Relaxed structures from a DFT study of an O vacancy near the interface of HfO2/SiO2 on Si(110)

They can include metastable forms and reference structures, such as a clean host or a free molecule. Learned potentials proposed many of the starting structures, and made any amorphous part.

A periodic cell (H8Hf68O259Si244), relaxed in HSE06:
579
Lattice="10.8885 11.549 0 -10.8885 11.549 0 -0.6497 0.8591 35.8661" pbc="T T T"
Si 2.396 5.856 0.188
Si 2.396 17.405 0.187
Si -2.87 5.998 0.301
Si 1.171 7.909 0.33
Si -4.178 7.974 0.274
Si 6.709 7.975 0.274
Si -8.344 9.861 0.253
Si 2.544 9.86 0.256
Si -2.989 10.038 0.346
Si 7.899 10.039 0.345
Si -2.871 17.549 0.295
Si 1.173 19.459 0.331
Si -4.126 15.512 0.366
Si 6.762 15.512 0.369
Si -4.391 11.93 0.533
Si 6.497 11.931 0.532
Si -2.783 13.598 0.531
Si 8.106 13.598 0.531
Si -8.301 13.686 0.478
Si 2.588 13.686 0.477
Si 1.109 3.942 0.554
Si -9.654 11.773 0.569
Si 1.235 11.774 0.57
Si 1.109 15.491 0.552
Si 3.923 5.963 2.093
Si 3.924 17.512 2.092
Si -5.586 7.907 2.193
Si 5.302 7.907 2.193
Si -7.003 9.798 2.229
Si 3.884 9.797 2.231
Si -1.553 5.979 2.289
Si -0.171 7.918 2.293
Si -1.562 9.854 2.275
Si -5.54 15.617 2.283
Si 5.348 15.617 2.284
Si -1.553 17.529 2.285
Si -0.171 19.467 2.292
Si -1.563 21.403 2.274
Si -1.451 2.097 2.431
Si -5.712 11.754 2.408
Si 5.176 11.754 2.407
Si -1.451 13.646 2.43
Si -6.959 13.727 2.387
Si 3.928 13.726 2.386
Si -0.123 0.17 2.458
Si -0.196 4.056 2.458
Si -0.122 11.719 2.459
Si -0.196 15.605 2.455
Si 2.586 5.987 4.12
Si 2.586 17.537 4.119
Si -2.886 5.996 4.217
Si -4.275 7.893 4.168
Si 1.185 7.891 4.215
Si 6.614 7.893 4.168
Si -8.325 9.794 4.201
Si -2.899 9.809 4.214
Si 2.564 9.793 4.204
Si 7.989 9.809 4.213
Si -4.252 11.734 4.247
Si 6.635 11.734 4.246
Si -4.232 15.621 4.233
Si 6.656 15.621 4.233
Si -2.886 17.545 4.215
Si 1.185 19.441 4.214
Si 1.204 4.089 4.316
Si -9.645 11.733 4.311
Si 1.244 11.733 4.312
Si -8.351 13.707 4.274
Si -2.909 13.668 4.263
Si 2.536 13.707 4.273
Si 7.979 13.668 4.263
Si 1.203 15.639 4.313
Si -1.534 5.987 6.143
Si 3.909 5.978 6.097
Si -5.614 7.891 6.1
Si 5.274 7.89 6.101
Si -6.958 9.813 6.127
Si -1.535 9.809 6.146
Si 3.931 9.812 6.129
Si -5.615 11.748 6.15
Si 5.273 11.748 6.149
Si -5.609 15.611 6.137
Si 5.279 15.611 6.136
Si -1.534 17.536 6.142
Si 3.909 17.528 6.096
Si -1.535 21.359 6.144
Si -1.528 2.129 6.181
Si -0.172 4.067 6.226
Si -0.155 7.893 6.153
Si -0.174 11.741 6.163
Si 10.714 11.742 6.162
Si -6.959 13.685 6.16
Si -1.527 13.678 6.181
Si 3.929 13.685 6.159
Si -0.172 15.616 6.222
Si -0.155 19.442 6.151
Si -2.907 5.983 8.043
Si -4.285 7.889 8.03
Si 6.603 7.889 8.031
Si -9.668 11.745 8.029
Si 1.22 11.743 8.03
Si -2.908 17.532 8.043
Si 1.202 4.051 8.146
Si 2.572 5.964 8.066
Si 1.223 7.903 8.062
Si -8.312 9.825 8.061
Si -2.921 9.809 8.063
Si 2.577 9.822 8.064
Si 7.967 9.809 8.061
Si -4.263 11.753 8.066
Si 6.625 11.753 8.066
Si -8.322 13.682 8.075
Si -2.896 13.679 8.106
Si 2.565 13.681 8.074
Si 7.993 13.68 8.105
Si -4.258 15.6 8.062
Si 1.203 15.6 8.14
Si 6.63 15.601 8.061
Si 2.571 17.514 8.063
Si 1.223 19.454 8.059
Si -1.48 5.996 9.902
Si -5.653 7.888 9.948
Si -0.198 11.728 9.866
Si -1.48 17.546 9.902
Si -0.199 23.28 9.864
Si -1.492 2.124 10.012
Si 3.905 5.931 10.031
Si -0.145 7.917 9.966
Si 5.238 7.885 9.951
Si -6.987 9.828 10.024
Si -1.543 9.816 9.971
Si 3.901 9.825 10.027
Si -5.63 11.755 9.976
Si 5.256 11.753 9.975
Si -7.005 13.688 10.024
Si -1.491 13.671 10.013
Si 3.882 13.686 10.022
Si -5.59 15.578 10.002
Si 5.296 15.577 9.999
Si 3.905 17.481 10.028
Si -0.146 19.467 9.962
Si -1.543 21.367 9.968
Si -0.167 4.071 10.078
Si -0.169 15.62 10.068
Si -9.776 11.734 11.748
Si -2.815 6.003 11.783
Si -4.198 7.882 11.772
Si 6.696 7.878 11.774
Si 1.112 11.729 11.75
Si -4.226 11.77 11.847
Si 6.656 11.769 11.847
Si -4.039 15.574 11.795
Si 6.847 15.573 11.791
Si -2.806 17.549 11.791
Si 1.232 7.863 11.876
Si -2.865 9.824 11.929
Si 8.02 9.827 11.924
Si -8.529 13.718 11.854
Si 2.358 13.715 11.851
Si 1.233 19.414 11.869
Si 2.533 5.936 11.986
Si -8.383 9.843 11.954
Si 2.507 9.839 11.96
Si -2.79 13.608 11.975
Si 8.094 13.606 11.971
Si 2.532 17.486 11.98
Si 1.016 4.068 12.14
Si 1.019 15.615 12.122
Si -5.522 15.65 13.517
Si 5.367 15.651 13.515
Si -5.741 11.974 13.598
Si 5.14 11.977 13.6
Si -7.052 13.889 13.595
Si 3.833 13.891 13.593
Si -5.522 8.008 13.668
Si 5.376 8.005 13.671
Si -6.81 9.921 13.724
Si 4.082 9.915 13.731
Si -0.148 11.706 13.695
Si -0.146 23.26 13.693
Si -1.632 5.998 13.787
Si 4.065 6.004 13.791
Si -0.095 7.778 13.778
Si -1.416 9.682 13.832
Si -1.615 17.543 13.795
Si 4.062 17.553 13.786
Si -0.092 19.336 13.773
Si -1.415 21.238 13.821
Si -1.683 1.896 14.1
Si -1.68 13.442 14.106
Si -0.457 15.538 14.142
Si -0.483 3.995 14.157
O -9.676 11.855 14.667
O 1.215 11.856 14.665
H -2.622 6.214 14.878
H -5.023 12.19 14.856
H 5.857 12.222 14.852
H -2.606 17.753 14.887
O -4.563 8.34 14.958
O 6.339 8.334 14.96
O -7.595 14.333 15.12
O 3.295 14.333 15.122
O 0.802 7.794 15.187
O -5.256 15.508 15.183
O 5.633 15.514 15.183
O 0.811 19.373 15.178
O 3.508 5.475 15.281
O -2.16 9.318 15.267
O -7.068 9.713 15.347
O 3.505 17.025 15.279
O -2.151 20.88 15.259
O 3.828 9.684 15.353
O -2.655 13.007 15.39
O 8.234 13.018 15.388
O 0.24 15.785 15.646
O 0.149 4.245 15.681
Si -6.778 15.583 15.834
Si 4.111 15.586 15.831
Si -3.629 9.209 15.937
Si 7.266 9.227 15.926
O -4.036 10.77 16.147
O 6.845 10.787 16.109
Si -9.653 11.546 16.24
Si 1.242 11.524 16.232
O 0.413 10.145 16.371
O 0.406 21.716 16.397
Si 0.894 8.613 16.566
Si -3.266 12.125 16.631
Si 7.617 12.129 16.619
Si 0.9 20.184 16.561
Si -7.465 9.911 16.877
Si 3.422 9.887 16.881
O 2.687 11.332 16.914
O -8.208 11.352 16.922
O -10.382 12.726 17.002
O 0.513 12.688 17.016
Si -0.243 4.524 17.219
O 2.39 8.665 17.18
Si -0.127 16.054 17.185
O 2.396 20.233 17.173
O -3.715 8.436 17.342
O 7.192 8.491 17.345
O -1.597 5.39 17.39
O -6.832 15.469 17.421
O 4.065 15.48 17.421
O -1.482 16.934 17.356
O -4.343 12.965 17.527
O 6.538 12.964 17.518
O -2.082 11.664 17.637
O 8.792 11.652 17.628
O -0.081 8.034 17.686
O -0.063 19.575 17.676
O -0.519 3.166 18.049
O 0.969 5.278 17.986
O -0.455 14.716 18.022
O 1.066 16.804 17.986
O -6.373 9.913 18.068
O 4.507 9.898 18.079
Si 0.466 1.954 18.392
Si 0.497 13.485 18.392
O -3.829 17.444 18.643
Si -2.449 5.793 18.716
Si -2.241 17.307 18.709
O -8.967 13.895 19
O 1.953 13.866 18.998
Si -4.36 13.364 19.105
Si 6.522 13.36 19.096
O -1.905 7.356 19.221
Hf -3.972 7.972 19.206
Si -0.407 8.003 19.246
O -1.9 18.88 19.167
Hf -4.023 19.496 19.177
Si -0.402 19.555 19.232
O -3.583 14.736 19.329
O 7.278 14.748 19.312
Hf -7.238 15.276 19.334
Hf 3.668 15.256 19.334
Hf 9.139 11.144 19.482
Hf -1.73 11.158 19.49
O -0.094 1.016 19.628
Si 1.216 5.547 19.58
O -6.085 7.909 19.65
Si -6.638 9.481 19.627
Si 4.234 9.49 19.645
O -0.085 12.582 19.641
Si 1.256 17.092 19.591
O 4.786 7.916 19.674
O -5.866 13.611 19.749
O 5.015 13.597 19.746
O 2.806 5.551 19.782
O -3.14 9.661 19.845
O 2.842 17.118 19.829
O 7.735 9.637 19.868
O 0.608 7.004 19.994
O -0.488 9.454 19.975
O -3.595 12.19 19.97
O 7.29 12.19 19.962
O 0.596 18.533 19.976
O -0.498 20.995 19.961
O -1.937 5.025 20.113
O -8.122 9.799 20.123
O 2.75 9.811 20.138
O -1.888 16.535 20.087
O 0.547 4.385 20.474
O 0.581 15.918 20.465
O 5.047 16.335 20.453
O -5.873 16.354 20.5
O -5.613 10.137 20.687
O 5.259 10.15 20.698
Hf -3.896 16.113 20.719
Hf -3.875 4.525 20.765
O -4.177 6.692 20.962
O -4.175 18.282 21.012
Hf -9.271 13.016 21.057
Hf 1.62 13.02 21.071
O -7.883 14.5 21.12
O 3.014 14.501 21.125
Hf 4.511 6.661 21.431
Hf 4.483 18.183 21.381
O -1.839 11.295 21.528
O 9.047 11.301 21.523
Hf -3.959 10.786 21.584
Hf 6.931 10.775 21.586
O -7.707 12.032 21.778
O 3.178 12.034 21.799
Hf -0.802 4.705 21.92
Hf -0.787 16.195 21.917
O 3.106 7.979 22.032
O -10.156 11.199 21.975
O 0.73 11.209 21.991
Hf 4.593 13.638 21.98
Hf -6.293 13.654 21.966
O 3.092 19.509 22.003
O -1.334 7.428 22.122
Hf -8.392 9.997 22.126
Hf 2.492 10.002 22.146
O -4.496 14.62 22.056
O 6.393 14.594 22.074
O -1.33 19.022 22.103
Hf -0.892 9.425 22.222
Hf -0.881 21.001 22.231
O -3.097 9.199 22.536
O -2.8 16.585 22.512
O -2.83 5.029 22.567
O -5.225 12.009 22.618
O 5.666 11.997 22.63
O -3.092 20.774 22.587
O -1.435 2.906 22.689
O -1.442 14.42 22.693
O 1.024 2.152 22.815
O 3.412 5.588 22.789
Hf -3.157 7.121 22.806
O 1.014 13.716 22.819
O 3.411 17.12 22.774
Hf -3.136 18.683 22.806
O 0.953 8.786 22.937
O 0.962 20.338 22.939
O 0.54 5.556 22.985
O 0.52 17.102 22.972
O -5.277 7.395 23.065
O 5.621 7.403 23.105
Hf -0.747 12.423 23.234
Hf 10.144 12.444 23.23
Hf 1.791 6.984 23.449
Hf 1.787 18.527 23.433
O -7.089 10.014 23.741
O -7.127 14.446 23.71
Hf -3.312 14.449 23.748
O 3.761 14.435 23.716
O 3.792 10.022 23.763
Hf 7.59 14.465 23.762
O -1.108 10.48 23.88
O -2.652 12.522 23.883
O 8.245 12.544 23.881
O -1.087 22.057 23.891
O -4.907 16.23 24.45
O 5.976 16.229 24.46
Hf -6.872 16.388 24.525
Hf 4.012 16.387 24.52
Hf -5.998 8.481 24.601
Hf 4.885 8.492 24.624
O -4.592 10.116 24.615
O 6.288 10.121 24.642
Hf -5.913 11.668 24.568
Hf 4.977 11.675 24.582
Hf -8.971 13.847 24.728
Hf 1.914 13.84 24.735
O -2.552 18.263 24.748
O -2.566 6.753 24.754
O 3.34 7.112 24.835
O -4.833 13.414 24.799
O 6.064 13.416 24.81
O 3.342 18.657 24.81
O -10.688 12.713 25.004
O 0.207 12.685 25.003
O -7.751 12.324 25.246
O 2.095 4.278 25.263
O 3.138 12.326 25.259
O 2.091 15.822 25.261
O 0.691 6.806 25.362
Hf -2.603 10.535 25.416
Hf 8.283 10.53 25.413
O 0.695 18.345 25.35
O -2.937 15.063 25.643
O -2.934 3.527 25.659
Hf -3.74 5.451 26.014
O -5.029 7.085 25.987
O -1.175 9.216 26.006
Hf -3.74 16.991 26.01
O -5.02 18.632 26.001
O -1.2 20.737 25.983
Hf -1.085 7.338 26.118
Hf -1.085 18.864 26.11
O -1.987 12.023 26.474
O 8.908 12.015 26.468
O -6.381 9.228 26.573
O 4.508 9.226 26.596
O -5.634 11.801 26.626
O 5.251 11.805 26.643
O 3.89 16.964 26.646
O 3.901 5.409 26.651
Hf -4.44 13.888 26.742
Hf 6.441 13.902 26.749
Hf 1.76 5.675 26.799
Hf 1.754 17.222 26.797
O -9.278 13.602 26.88
O 1.603 13.599 26.882
Hf -10.976 12.076 27.044
O -3.524 9.849 27.078
O 7.367 9.861 27.087
Hf -0.09 12.069 27.051
O -6.472 14.107 27.207
O 4.41 14.116 27.21
O -2.298 6.138 27.321
O -2.3 17.677 27.321
Hf -6.438 7.34 27.448
O -9.151 10.836 27.369
O 1.742 10.836 27.377
Hf -7.634 12.35 27.404
Hf 3.254 12.351 27.414
O -4.65 15.816 27.408
O 6.229 15.834 27.41
Hf 4.459 7.334 27.46
O 0.152 4.679 27.573
O 2.446 7.539 27.607
O 0.146 16.224 27.57
O 2.441 19.094 27.592
Hf -5.179 10.205 27.902
Hf 5.714 10.206 27.918
O -0.127 7.423 27.984
O -0.125 18.966 27.976
Hf 1.123 9.041 28.273
Hf 1.116 20.59 28.267
Hf -6.482 15.734 28.425
Hf 4.399 15.742 28.427
O -0.416 1.766 28.474
O 2.467 4.554 28.469
O -0.484 10.462 28.494
O -4.048 13.161 28.506
O 6.84 13.184 28.513
O -0.418 13.31 28.479
O 2.46 16.108 28.47
O -0.49 22.01 28.485
Hf 1.044 3.052 28.699
Hf 1.04 14.6 28.699
O -5.562 8.509 28.926
O 5.337 8.503 28.938
Hf -1.115 5.68 28.979
O -6.599 11.435 29.004
O 4.29 11.438 29.017
Hf -1.118 17.227 28.979
O -5.98 17.612 29.029
O 4.896 17.622 29.023
O -8.253 13.38 29.26
O 2.635 13.385 29.265
O -2.628 4.625 29.727
O -2.822 11.294 29.689
O 8.057 11.301 29.678
O -2.632 16.176 29.732
Si -1.364 22.203 29.847
Si -1.352 10.655 29.858
Si -3.568 12.702 29.966
Si 7.319 12.711 29.967
O 0.199 4.346 30.134
O 1.752 8.959 30.075
O 0.194 15.892 30.135
O 1.745 20.505 30.07
O -6.208 14.841 30.325
O 4.68 14.85 30.325
O -1.623 9.192 30.383
O -1.649 20.739 30.365
O -1.165 6.749 30.643
Hf -5.531 7.235 30.628
Hf 5.36 7.226 30.637
Hf -6.782 12.685 30.583
Hf 4.106 12.693 30.59
O -2.555 13.748 30.633
O 8.34 13.749 30.637
O -1.16 18.303 30.639
O -0.443 11.506 30.879
O -4.858 12.454 30.896
O 6.031 12.464 30.9
O -0.457 23.05 30.874
O -3.668 7.592 31.01
O -3.667 19.124 31.03
Si -2.713 3.75 31.072
Si -2.717 15.297 31.073
Si -2.105 7.914 31.213
Si -2.105 19.463 31.212
O -6.9 8.4 31.38
O 3.993 8.394 31.389
Si 2.401 8.492 31.499
Si 2.396 20.041 31.493
O 0.427 2.325 31.649
Si 0.054 3.907 31.705
O 0.432 13.877 31.657
Si 0.052 15.457 31.707
Si -5.696 15.597 31.72
Si 5.196 15.605 31.719
O -6.051 17.144 31.704
O 4.845 17.153 31.7
O 1.792 7.053 31.921
O -4.099 15.455 31.881
O 6.792 15.458 31.878
O 1.793 18.601 31.918
O -1.496 4.094 32.108
O -7.591 11.783 32.126
O 3.301 11.788 32.133
Si -11.106 12.457 32.136
Si -0.211 12.459 32.143
O -1.499 15.64 32.109
O 1.105 4.669 32.663
O 1.998 9.527 32.658
O 1.102 16.221 32.664
O 1.993 21.074 32.654
O -1.919 8.308 32.771
O -6.458 14.666 32.83
O 4.433 14.674 32.829
O -1.904 19.871 32.764
O -1.598 12.662 32.943
O 9.288 12.662 32.941
Si -8.604 11.034 33.138
Si 2.289 11.035 33.143
O -10.02 11.798 33.114
O 0.873 11.8 33.124
Si 1.288 6.203 33.186
Si 1.287 17.755 33.186
O -0.18 6.621 33.68
O -0.18 18.175 33.681
Si -1.313 7.67 34.099
Si -1.311 19.227 34.096
O 2.27 6.415 34.48
Si -1.925 12.701 34.516
Si 8.964 12.701 34.515
Si -6.529 14.618 34.458
Si 4.361 14.622 34.457
O 2.27 17.967 34.478
O -8.144 10.934 34.701
O 2.75 10.933 34.707
O -2.464 6.878 34.908
H -5.727 8.799 34.948
H 5.16 8.802 34.949
O -2.715 11.336 34.907
O 8.173 11.336 34.907
O -2.74 14.042 34.937
O 8.15 14.042 34.938
O -8.07 14.626 34.943
O 2.82 14.628 34.941
O -2.469 18.438 34.898
O -0.634 8.826 35.006
O -5.849 13.251 35.013
O 5.041 13.254 35.011
O -5.767 15.964 34.965
O 5.122 15.968 34.966
O -0.633 20.38 35.008
O -0.509 1.247 35.245
O -0.511 12.798 35.248
H -0.486 4.625 35.285
H -0.486 16.176 35.282
